Relaxed crystal structures

HgGa4As4S (Cm), relaxed in r2SCAN+rVV10:
{"group": "Cm", "cell": {"a": 13.346, "b": 4.003, "c": 9.877, "beta": 119.14}, "sites": [["Hg", "2a", 0, 0, 0], ["Ga", "2a", 0.208, 0, 0.8089], ["Ga", "2a", 0.4121, 0, 0.6043], ["Ga", "2a", 0.6163, 0, 0.4181], ["Ga", "2a", 0.8101, 0, 0.2157], ["S", "2a", 0.6263, 0, 0.189], ["As", "2a", 0.7962, 0, 0.962], ["As", "2a", 0.0096, 0, 0.7474], ["As", "2a", 0.2156, 0, 0.5644], ["As", "2a", 0.4134, 0, 0.3567]]}

CuCdGaS3 (C2221), relaxed in r2SCAN+rVV10:
{"group": "C222_1", "cell": {"a": 16.547, "b": 5.458, "c": 5.421}, "sites": [["Cd", "4a", 0.7529, 0, 0], ["Cu", "4a", 0.4241, 0, 0], ["Ga", "4a", 0.0768, 0, 0], ["S", "4b", 0, 0.7501, 0.25], ["S", "8c", 0.1523, 0.2533, 0.2446]]}
